Relaxed structures: amorphous Sn40Zn34Ga26 oxide

A learned potential made each cell by melting and quenching, and DFT then relaxed it at 0 K.

A cell of the glass, with its volume free (Ga10O60Sn16Zn13), relaxed in r2SCAN+rVV10:
99
Lattice="10.6613 0 0 0 10.6613 0 0 0 10.6613" pbc="T T T"
Sn 3.584 4.536 0.083
Sn 7.056 5.388 0.116
Sn 10.479 10.586 0.123
O 1.468 1.224 0.189
O 9.378 1.677 0.427
O 1.379 9.328 0.368
O 9.241 8.81 0.518
O 4.152 2.713 0.556
O 9 5.688 0.872
O 3.664 7.53 0.928
O 3.888 10.629 0.92
O 6.446 8.588 1.25
O 6.659 1.435 1.435
O 0.51 3.698 1.465
Ga 9.603 7.357 1.594
Ga 2.078 0.104 1.687
O 0.76 6.947 1.682
O 6.543 5.445 1.989
Sn 4.496 8.964 2.012
Sn 4.697 1.507 2.077
O 3.26 5.021 2.068
O 0.241 0.244 2.206
Sn 10.099 2.12 2.326
O 8.488 3.363 2.529
Sn 1.298 5.19 2.505
O 2.797 1.563 2.84
Zn 4.917 5.719 2.945
Ga 8.183 5.178 3.017
O 2.608 9.352 3.013
O 8.521 7.171 3.095
Zn 7.037 8.399 3.145
Ga 7.22 2.153 3.216
O 5.436 2.955 3.215
O 5.287 10.506 3.201
O 8.734 0.937 3.381
O 5.155 7.718 3.534
O 10.11 5.372 3.637
O 0.418 2.581 4.1
O 10.415 8.836 4.331
O 1.737 4.775 4.432
Ga 2.173 2.015 4.473
O 7.419 4.758 4.62
Ga 9.213 10.298 4.58
Sn 1.673 9.174 4.742
O 4.707 5.254 4.809
O 7.612 9.307 4.787
Ga 10.628 4.2 4.949
Zn 9.502 7.089 4.911
Zn 6.056 0.026 5.036
O 6.792 1.819 5.059
Zn 5.141 3.243 5.128
O 1.82 0.441 5.378
Ga 3.065 5.592 5.365
O 2.672 7.45 5.406
Zn 4.611 8.153 5.369
O 3.231 2.85 5.771
Zn 7.702 3.269 5.944
Zn 6.398 5.697 6.004
O 4.512 9.954 6.114
O 9.856 0.311 6.225
O 9.529 3.732 6.271
O 8.167 6.701 6.403
O 0.037 6.49 6.483
Zn 7.161 8.414 6.631
O 5.521 7.259 6.845
O 1.33 9.087 6.8
O 6.051 3.903 6.851
O 2.51 5.316 7.108
O 6.879 10.417 7.077
Sn 1.283 0.364 7.348
Ga 2.57 3.472 7.403
Sn 1.643 7.201 7.447
O 1.002 2.448 7.648
Sn 8.715 0.038 7.836
Ga 9.925 3.16 7.954
Sn 5.038 10.474 8.004
Sn 9.309 6.672 8.078
O 8.575 8.654 8.187
O 3.104 0.5 8.279
O 8.543 2.019 8.344
Zn 5.532 3.281 8.532
Zn 4.881 7.137 8.715
O 3.001 7.649 8.816
O 10.562 10.655 8.764
O 3.551 3.421 8.922
O 9.756 4.758 8.857
O 5.687 1.384 9.121
O 0.355 7.273 9.082
O 5.6 8.94 9.194
O 7.597 6.77 9.449
O 7.997 10.58 9.79
O 7.017 3.65 9.901
Zn 3.142 1.515 9.97
O 5.125 5.599 9.988
Sn 7.403 8.723 10.143
Sn 7.452 1.762 10.307
O 1.838 5.422 10.378
Zn 10.543 4.737 10.593
Sn 1.941 7.505 10.597

A cell of the glass, with its volume free (Ga10O58Sn15Zn13), relaxed in r2SCAN+rVV10:
96
Lattice="10.6192 0 0 0 10.6192 0 0 0 10.6192" pbc="T T T"
O 5.296 10.38 0.436
Zn 0.318 0.447 0.546
O 8.109 9.569 0.5
O 8.213 2.142 0.582
O 1.481 6.717 0.804
Sn 6.379 8.716 0.88
Zn 2.238 8.512 1.035
O 0.431 9.278 1.036
Ga 6.528 2.899 1.107
O 3.228 1.446 1.375
O 9.493 6.914 1.43
O 9.707 4.102 1.481
O 1.87 4.404 1.495
Zn 7.993 5.73 1.489
Ga 0.246 5.614 1.826
Sn 1.706 2.506 1.961
O 6.87 4.336 2.153
O 6.642 7.165 2.162
Sn 4.492 0.338 2.381
O 0.151 1.354 2.377
O 5.947 1.79 2.428
Zn 9.121 2.328 2.377
Zn 9.932 8.504 2.471
O 5.915 9.535 2.678
O 2.947 9.567 2.732
Zn 5.72 5.402 3.194
O 8.579 9.115 3.627
O 10.505 5.339 3.705
O 0.725 8.05 3.712
O 2.337 2.807 3.895
O 8.234 1.64 3.999
O 4.022 5.806 3.953
Sn 6.719 8.237 4.022
O 4.705 0.844 4.333
Ga 6.289 2.089 4.285
Sn 1.959 9.504 4.484
O 5.522 3.776 4.683
Ga 3.556 4.048 4.725
Zn 9.575 3.979 4.739
O 6.851 6.333 4.688
O 0.619 0.345 4.888
O 4.828 8.504 4.939
Sn 0.755 6.53 5.053
Sn 8.853 10.551 5.054
O 2.289 5.381 5.633
O 7.052 9.559 5.591
Sn 1.631 1.93 5.731
Sn 3.862 6.933 5.734
O 2.103 7.942 5.771
O 8.112 3.808 5.917
Sn 5.188 10.384 5.946
O 0.298 3.397 5.969
O 6.384 1.467 6.106
O 3.015 10.415 6.103
Sn 6.513 4.988 6.224
O 3.241 2.961 6.318
O 9.75 9.188 6.34
O 9.105 0.993 6.745
O 10.245 6.239 6.661
O 4.651 5.468 6.83
Zn 8.752 7.684 6.887
Sn 7.713 2.311 7.4
Zn 2.811 4.611 7.388
O 7.331 6.481 7.364
O 1.097 1.263 7.604
Zn 10.348 4.306 7.586
O 4.105 7.935 7.551
Ga 10.387 10.468 7.699
O 6.306 3.725 7.842
O 4.949 10.286 7.926
Sn 2.964 9.543 8.158
Zn 0.552 7.158 8.287
O 1.042 9.106 8.254
O 2.231 6.241 8.473
O 9.149 3.071 8.571
O 7.021 1.001 8.886
O 9.248 7.523 8.937
Ga 1.856 2.043 9.106
O 2.857 3.594 9.088
Zn 5.06 4.204 9.184
Ga 7.668 6.518 9.171
O 3.083 0.674 9.284
Ga 4.352 7.215 9.255
O 9.827 0.043 9.476
Sn 5.067 0.933 9.483
O 0.212 4.821 9.482
O 6.205 7.593 9.82
O 3.372 8.595 10.033
Ga 8.235 0.562 10.183
O 7.83 5.048 10.217
Sn 2.145 5.215 10.227
O 4.23 5.619 10.167
Ga 9.362 3.846 10.254
O 5.31 2.696 10.368
Zn 9.76 8.473 10.475
O 0.844 2.195 10.603

A cell of the glass, with its volume free (Ga10O58Sn15Zn13), relaxed in r2SCAN+rVV10:
96
Lattice="10.7458 0 0 0 10.7458 0 0 0 10.7458" pbc="T T T"
O 9.743 7.024 0.018
O 1.523 8.927 0.011
O 8.576 2.272 0.418
O 5.262 7.742 0.407
Zn 4.141 6.135 0.481
O 3.998 10.152 0.52
Sn 7.082 3.745 0.817
Sn 8.224 0.357 0.87
Zn 10.527 2.708 0.871
O 6.872 9.684 1.049
O 5.207 4.65 1.212
O 0.456 0.962 1.399
Sn 2.502 0.847 1.503
O 3.901 2.199 1.495
Sn 9.675 5.948 1.708
O 2.934 7.135 1.794
Ga 3.936 8.75 1.768
O 10.591 4.235 1.966
Zn 6.773 7.982 1.962
Zn 1.176 8.554 2.023
O 7.913 5.049 2.151
O 6.427 2.758 2.518
O 2.463 4.238 2.595
O 2.557 9.852 2.576
O 8.419 7.416 2.74
O 8.676 0.664 2.785
Sn 4.471 3.555 2.869
O 0.391 6.897 2.862
O 5.28 8.561 2.984
O 10.474 9.412 3.136
Sn 10.674 0.643 3.408
Sn 2.384 6.055 3.446
O 1.821 1.507 3.458
Zn 0.892 3.537 3.606
Zn 7.651 2.113 3.741
O 4.359 5.365 3.807
Zn 7.635 5.531 4.046
O 10.148 2.446 4.295
Sn 9.539 8.052 4.274
Zn 3.216 0.833 4.535
O 4.225 2.535 4.565
O 3.055 7.505 4.745
Ga 4.736 8.448 4.685
O 1.26 5.097 4.926
O 9.204 6.18 5.073
O 6.174 6.978 5.061
O 4.356 10.235 5.096
O 6.663 4.317 5.191
O 8.014 1.453 5.441
Ga 5.171 5.399 5.411
O 0.195 0.165 5.467
O 7.911 8.902 5.644
O 0.136 7.988 5.783
Ga 9.801 1.616 6.019
Sn 0.119 5.969 6.314
Ga 7.576 10.646 6.25
Zn 3.904 2.753 6.414
Ga 3.024 7.443 6.627
O 4.838 8.376 6.702
O 4.168 5.825 6.905
Sn 6.734 7.689 6.905
O 3.036 1.078 7.027
O 2.348 9.116 7.031
Sn 0.36 9.6 7.047
Ga 4.077 10.234 6.974
Zn 7.006 4.28 7.088
O 6.019 0.295 7.187
O 9.172 -0.001 7.296
O 10.64 2.508 7.357
O 2.424 3.51 7.525
O 1.728 6.404 7.54
O 5.351 3.243 7.559
O 7.314 6.054 7.794
O 8 2.784 7.932
O 9.922 5.264 7.904
Ga 2.956 5.095 8.17
Sn 1.603 1.907 8.39
O 10.099 8.369 8.39
Sn 6.331 1.824 8.527
O 1.005 10.71 8.64
O 7.012 8.583 8.723
O 4.171 9.794 8.823
Zn 8.523 9.843 8.847
Sn 9.573 3.533 8.86
Zn 8.72 6.406 9.137
O 7.005 0.341 9.729
Ga 2.574 10.13 9.718
O 0.457 2.991 9.817
O 3.366 4.961 9.911
O 2.645 1.31 10.102
Sn 5.698 9.457 10.117
O 5.896 2.788 10.211
O 8.44 4.664 10.189
Ga 10.585 8.59 10.162
O 9.46 10.009 10.549
Zn 4.049 3.286 10.598
